Relaxed structures: R-3m NaYS2(10-14) on F-43m InP(110)

3 cells of NaYS2(10-14) on 4 of InP(110), with [20-2-1] along [1-10]; the film is strained by +4.2% and −0.9% in the plane and −0.6% along its normal. The learned potential PET-MAD placed the film on the substrate, for up to three pairs of terminations. DFT then relaxed up to 6 Å on each side of the interface, with the rest of the substrate held and the rest of the film rigid, and the same atoms of each slab alone.

The interface (44 In, 21 Na, 44 P, 42 S and 21 Y atoms), relaxed in r2SCAN+rVV10:
172
Lattice="8.3241 0 0 0 11.772 0 0 0 53.76" pbc="T T F"
P 2.079 4.235 6.593
P 6.241 4.235 6.593
P 2.079 10.121 6.593
P 6.241 10.121 6.593
In 4.16 5.468 7.254
In 8.322 5.468 7.254
In 4.16 11.354 7.254
In 8.322 11.354 7.254
In 2.084 2.93 8.814
In 6.246 2.93 8.814
In 2.084 8.816 8.814
In 6.246 8.816 8.814
P 0.002 1.466 8.914
P 4.164 1.466 8.914
P 0.002 7.352 8.914
P 4.164 7.352 8.914
P 2.082 4.383 10.947
P 6.244 4.383 10.947
P 2.082 10.269 10.947
P 6.244 10.269 10.947
In 0.002 5.865 11.008
In 4.164 5.865 11.008
In 0.002 11.752 11.008
In 4.164 11.752 11.008
P 0 1.472 13.054
P 4.162 1.472 13.054
In 2.081 2.943 13.054
In 6.243 2.943 13.054
P 0 7.358 13.054
P 4.162 7.358 13.054
In 2.081 8.829 13.054
In 6.243 8.829 13.054
In 0 0 15.135
In 4.162 0 15.135
P 2.081 4.415 15.135
P 6.243 4.415 15.135
In 0 5.886 15.135
In 4.162 5.886 15.135
P 2.081 10.3 15.135
P 6.243 10.3 15.135
P 0 1.472 17.216
P 4.162 1.472 17.216
In 2.081 2.943 17.216
In 6.243 2.943 17.216
P 0 7.358 17.216
P 4.162 7.358 17.216
In 2.081 8.829 17.216
In 6.243 8.829 17.216
In 0 0 19.297
In 4.162 0 19.297
P 2.081 4.415 19.297
P 6.243 4.415 19.297
In 0 5.886 19.297
In 4.162 5.886 19.297
P 2.081 10.3 19.297
P 6.243 10.3 19.297
P 0 1.472 21.378
P 4.162 1.472 21.378
In 2.081 2.943 21.378
In 6.243 2.943 21.378
P 0 7.358 21.378
P 4.162 7.358 21.378
In 2.081 8.829 21.378
In 6.243 8.829 21.378
P 2.077 4.491 23.404
P 6.239 4.501 23.397
In 4.165 11.71 23.424
In 8.315 11.694 23.404
In 4.158 5.964 23.518
In 8.321 5.962 23.506
P 2.084 10.237 23.495
P 6.234 10.231 23.489
In 2.083 2.881 25.346
P 4.182 1.499 25.419
P 8.296 1.505 25.383
In 6.234 2.976 25.4
P 4.166 7.334 25.727
P 8.303 7.385 25.681
In 2.094 8.829 25.651
In 6.211 8.888 25.684
In 8.26 11.658 27.29
In 8.275 5.489 27.398
In 4.196 0.058 27.487
P 2.047 4.142 27.499
In 4.185 5.464 27.524
P 6.255 4.08 27.642
P 2.083 10.405 27.653
P 6.212 10.32 27.778
S 3.993 1.343 29.87
S 0.201 1.356 30.249
Y 2.113 3.359 30.186
S 4.03 5.454 30.218
Na 6.243 3.256 30.292
S 0.202 5.457 30.328
Na 6.212 7.463 30.346
Y 2.141 11.104 30.361
Y 2.177 7.397 30.533
S 0.179 9.205 30.509
S 4.032 9.245 30.527
Na 6.22 11.105 30.452
S 2.007 3.379 32.945
Y 0.085 1.411 33.069
Na 4.226 1.389 33.08
S 6.462 3.362 33.145
Y 0.05 5.335 33.092
Na 4.258 5.346 33.101
S 1.997 11.254 33.105
S 1.997 7.266 33.161
S 6.473 7.291 33.204
Y 0.071 9.273 33.157
Na 4.234 9.266 33.209
S 6.471 11.248 33.199
S 8.306 1.419 35.865
Na 2.212 3.374 35.918
Y 6.376 3.373 35.918
S 8.306 5.343 35.865
Na 2.212 7.298 35.918
Y 6.376 7.297 35.918
S 8.306 9.267 35.865
Na 2.212 11.222 35.918
Y 6.376 11.221 35.918
S 4.442 1.407 35.972
S 4.442 5.332 35.972
S 4.442 9.255 35.972
Na 0.17 1.412 38.712
Y 4.334 1.411 38.712
S 6.263 3.381 38.659
Na 0.17 5.336 38.712
Y 4.334 5.335 38.712
S 6.263 7.305 38.659
Na 0.17 9.26 38.712
Y 4.334 9.259 38.712
S 6.263 11.229 38.659
S 2.4 3.37 38.766
S 2.4 7.294 38.766
S 2.4 11.217 38.766
S 4.221 1.419 41.453
Y 2.291 3.373 41.506
Na 6.451 3.374 41.506
S 4.221 5.343 41.453
Y 2.291 7.297 41.506
Na 6.451 7.298 41.506
S 4.221 9.267 41.453
Y 2.291 11.221 41.506
Na 6.451 11.222 41.506
S 0.357 1.407 41.56
S 0.357 5.332 41.56
S 0.357 9.255 41.56
S 2.195 3.372 44.247
S 2.195 7.296 44.247
S 2.195 11.22 44.247
Y 0.286 1.408 44.323
Na 4.404 1.409 44.326
S 6.654 3.371 44.298
Y 0.286 5.332 44.323
Na 4.404 5.333 44.326
S 6.654 7.295 44.298
Y 0.286 9.256 44.323
Na 4.404 9.257 44.326
S 6.654 11.219 44.298
Y 6.454 3.37 46.931
Y 6.454 7.294 46.931
Y 6.454 11.218 46.931
S 0.083 1.408 47.043
S 0.083 5.332 47.043
S 0.083 9.256 47.043
Na 2.445 3.369 47.098
Na 2.445 7.293 47.098
Na 2.445 11.217 47.098
S 4.648 1.408 47.189
S 4.648 5.332 47.189
S 4.648 9.256 47.189

The strained slab of R-3m NaYS2(10-14) alone (21 Na, 42 S and 21 Y atoms), relaxed in r2SCAN+rVV10:
84
Lattice="8.3241 0 0 0 11.772 0 0 0 30.24" pbc="T T F"
S 4.01 1.414 6.641
S 4.009 5.339 6.64
S 4.009 9.263 6.643
Na 6.195 3.379 6.737
Na 6.188 7.301 6.737
Na 6.187 11.228 6.738
S 0.254 1.414 6.792
S 0.252 5.336 6.794
S 0.252 9.26 6.792
Y 2.202 3.375 6.905
Y 2.202 7.299 6.905
Y 2.202 11.224 6.905
Y 0.052 1.414 9.516
Na 4.255 1.414 9.512
S 2.003 3.375 9.54
Y 0.051 5.337 9.515
Na 4.254 5.335 9.509
S 2.001 7.299 9.539
Y 0.05 9.261 9.514
Na 4.252 9.263 9.508
S 2.001 11.223 9.539
S 6.463 3.376 9.589
S 6.462 7.301 9.588
S 6.463 11.225 9.588
S 8.301 1.419 12.276
Na 2.207 3.374 12.329
Y 6.371 3.373 12.329
S 8.301 5.343 12.276
Na 2.207 7.298 12.329
Y 6.371 7.297 12.329
S 8.301 9.267 12.276
Na 2.207 11.222 12.329
Y 6.371 11.221 12.329
S 4.437 1.407 12.383
S 4.437 5.331 12.383
S 4.437 9.255 12.383
Na 0.164 1.412 15.123
Y 4.329 1.411 15.123
S 6.258 3.381 15.07
Na 0.164 5.336 15.123
Y 4.329 5.335 15.123
S 6.258 7.304 15.07
Na 0.164 9.26 15.123
Y 4.329 9.259 15.123
S 6.258 11.229 15.07
S 2.395 3.369 15.177
S 2.395 7.293 15.177
S 2.395 11.217 15.177
S 4.216 1.419 17.864
Y 2.286 3.373 17.918
Na 6.446 3.374 17.917
S 4.216 5.343 17.864
Y 2.286 7.297 17.918
Na 6.446 7.298 17.917
S 4.216 9.267 17.864
Y 2.286 11.221 17.918
Na 6.446 11.222 17.917
S 0.352 1.407 17.971
S 0.352 5.331 17.971
S 0.352 9.255 17.971
Y 0.281 1.408 20.734
Na 4.399 1.409 20.737
S 2.19 3.372 20.658
S 6.649 3.371 20.709
Y 0.281 5.332 20.734
Na 4.399 5.333 20.737
S 2.19 7.296 20.658
S 6.649 7.295 20.709
Y 0.281 9.256 20.734
Na 4.399 9.257 20.737
S 2.19 11.22 20.658
S 6.649 11.219 20.709
Y 6.448 3.37 23.342
Y 6.448 7.294 23.342
Y 6.448 11.218 23.342
S 0.078 1.408 23.454
Na 2.44 3.369 23.509
S 0.078 5.332 23.454
Na 2.44 7.293 23.509
S 0.078 9.256 23.454
Na 2.44 11.217 23.509
S 4.643 1.408 23.6
S 4.643 5.332 23.6
S 4.643 9.256 23.6
